Relaxed structures: In0.375Ga0.625P/AlAs on In0.0625Ga0.9375P(001)

Each layer is strained to the substrate's lattice, and an alloy is one quasirandom cell.

Bulk In0.375Ga0.625P, strained in its (001) plane (In0.375Ga0.625P), relaxed in r2SCAN+rVV10:
{"group": "Pm", "cell": {"a": 7.726, "b": 7.726, "c": 11.481, "beta": 90.0}, "sites": [["Ga", "1a", 0.5044, 0, 0.057], ["Ga", "1b", 0.5037, 0.5, 0.0578], ["Ga", "1b", 0.5057, 0.5, 0.5676], ["Ga", "1b", 0.996, 0.5, 0.0585], ["Ga", "2c", 0.2548, 0.2543, 0.8173], ["Ga", "2c", 0.7449, 0.2544, 0.3063], ["Ga", "2c", 0.7463, 0.2542, 0.8176], ["In", "1a", 0.5059, 0, 0.567], ["In", "1a", 0.9921, 0, 0.5671], ["In", "1a", 0.9973, 0, 0.0583], ["In", "1b", 0.9933, 0.5, 0.5671], ["In", "2c", 0.2547, 0.2553, 0.3081], ["P", "1a", 0.2489, 0, 0.4382], ["P", "1a", 0.264, 0, 0.932], ["P", "1a", 0.7372, 0, 0.9287], ["P", "1a", 0.7489, 0, 0.4203], ["P", "1b", 0.2502, 0.5, 0.9415], ["P", "1b", 0.2636, 0.5, 0.4491], ["P", "1b", 0.7356, 0.5, 0.4311], ["P", "1b", 0.7498, 0.5, 0.9381], ["P", "2c", 0.5029, 0.2633, 0.6955], ["P", "2c", 0.5112, 0.2501, 0.1749], ["P", "2c", 0.9885, 0.264, 0.1851], ["P", "2c", 0.9985, 0.2501, 0.7056]]}

A superlattice of the two layers (24 Al, 24 As, 15 Ga, 9 In and 24 P atoms), relaxed in r2SCAN:
96
Lattice="7.7259 0 0 0 7.7259 0 0 0 34.797" pbc="T T T"
Ga 3.863 3.904 0.646
Ga 0 3.915 0.65
In 0 7.693 0.701
Ga 3.863 7.677 0.669
P 1.935 3.96 2.002
P 5.791 3.96 2.002
P 2.049 7.628 2.135
P 5.677 7.628 2.135
In 1.975 1.972 3.533
In 5.751 1.972 3.533
Ga 1.968 5.753 3.532
Ga 5.758 5.753 3.532
P 0 5.784 4.839
P 0 1.922 5.028
P 3.863 5.682 4.966
P 3.863 2.039 5.157
In 0 3.902 6.518
Ga 3.863 3.904 6.526
In 0 7.669 6.52
In 3.863 7.679 6.519
P 2.036 3.883 7.995
P 5.69 3.883 7.994
P 1.933 7.716 8.114
P 5.793 7.716 8.114
Ga 1.967 1.971 9.398
Ga 5.759 1.971 9.398
Ga 1.967 5.763 9.398
Ga 5.759 5.763 9.398
P 0 2.051 10.71
P 0 5.685 10.67
P 3.863 1.936 10.833
P 3.863 5.791 10.792
In 0 7.706 12.133
Ga 0 3.898 12.162
Ga 3.863 3.893 12.178
Ga 3.863 7.695 12.177
P 1.928 3.949 13.528
P 5.798 3.949 13.528
P 2.017 7.637 13.608
P 5.709 7.637 13.608
In 1.948 1.951 15.042
In 5.778 1.951 15.042
Ga 1.948 5.773 15.019
Ga 5.778 5.773 15.019
P 0 5.788 16.395
P 3.863 5.769 16.429
P 0 1.931 16.602
P 3.863 1.942 16.636
Al 0 7.677 17.848
Al 0 3.905 17.854
Al 3.863 3.905 17.891
Al 3.863 7.675 17.858
As 1.922 3.89 19.334
As 5.804 3.89 19.334
As 1.929 7.693 19.32
As 5.797 7.693 19.32
Al 1.929 1.926 20.76
Al 5.797 1.926 20.76
Al 1.928 5.795 20.815
Al 5.798 5.795 20.815
As 0 1.928 22.234
As 3.863 1.929 22.23
As 0 5.795 22.273
As 3.863 5.793 22.268
Al 0 0.008 23.714
Al 3.863 0.007 23.713
Al 0 3.853 23.714
Al 3.863 3.853 23.713
As 1.93 0.002 25.175
As 5.796 0.002 25.175
As 1.931 3.86 25.179
As 5.795 3.86 25.179
Al 1.928 1.929 26.639
Al 5.798 1.929 26.639
Al 1.928 5.796 26.64
Al 5.798 5.796 26.64
As 0 1.931 28.105
As 3.863 1.923 28.09
As 0 5.796 28.116
As 3.863 5.804 28.101
Al 3.863 3.856 29.538
Al 0 0.008 29.578
Al 3.863 0.008 29.573
Al 0 3.856 29.574
As 1.934 0.018 31.044
As 5.792 0.018 31.044
As 1.951 3.848 31.015
As 5.774 3.848 31.015
Al 1.951 1.946 32.524
Al 5.775 1.946 32.524
Al 1.949 5.783 32.463
Al 5.776 5.783 32.463
As 0 2.018 33.95
As 0 5.724 33.862
As 3.863 5.798 33.941
As 3.863 1.922 34.032
